Relaxed crystal structures

SrCu2O3 (I41/amd), relaxed in r2SCAN+U:
{"group": "I4_1/amd", "origin": 2, "cell": {"a": 5.619, "c": 10.205}, "sites": [["Sr", "4a", 0, 0.75, 0.125], ["Cu", "8d", 0, 0, 0.5], ["O", "4b", 0, 0.25, 0.375], ["O", "8e", 0, 0.25, 0.6326]]}

CuMgO2 (I41/amd), relaxed in r2SCAN+U:
{"group": "I4_1/amd", "origin": 2, "cell": {"a": 5.693, "c": 9.537}, "sites": [["Mg", "8c", 0, 0, 0], ["Cu", "8d", 0, 0, 0.5], ["O", "16h", 0, 0.0121, 0.2227]]}

CuCdO2 (I41/amd), relaxed in r2SCAN+U:
{"group": "I4_1/amd", "origin": 2, "cell": {"a": 6.025, "c": 10.322}, "sites": [["Cd", "8c", 0, 0, 0], ["Cu", "8d", 0, 0, 0.5], ["O", "16h", 0, 0.0365, 0.2253]]}

BiCuO3 (R3c), relaxed in r2SCAN:
{"group": "R3c", "cell": {"a": 5.489, "c": 13.467}, "sites": [["Bi", "6a", 0, 0, 0], ["Cu", "6a", 0, 0, 0.2227], ["O", "18b", 0.4467, 0.017, 0.9624]]}

CuScO3 (R3c), relaxed in r2SCAN:
{"group": "R3c", "cell": {"a": 5.143, "c": 13.636}, "sites": [["Sc", "6a", 0, 0, 0.291], ["Cu", "6a", 0, 0, -0.0016], ["O", "18b", 0.0521, 0.3536, 0.0705]]}

CuBeO2 (Pna21), relaxed in r2SCAN+U:
{"group": "Pna2_1", "cell": {"a": 4.788, "b": 6.266, "c": 4.675}, "sites": [["Cu", "4a", 0.0437, 0.6282, 0.988], ["Be", "4a", 0.0752, 0.1245, 0.017], ["O", "4a", 0.0427, 0.0904, 0.3645], ["O", "4a", 0.0876, 0.656, 0.4318]]}
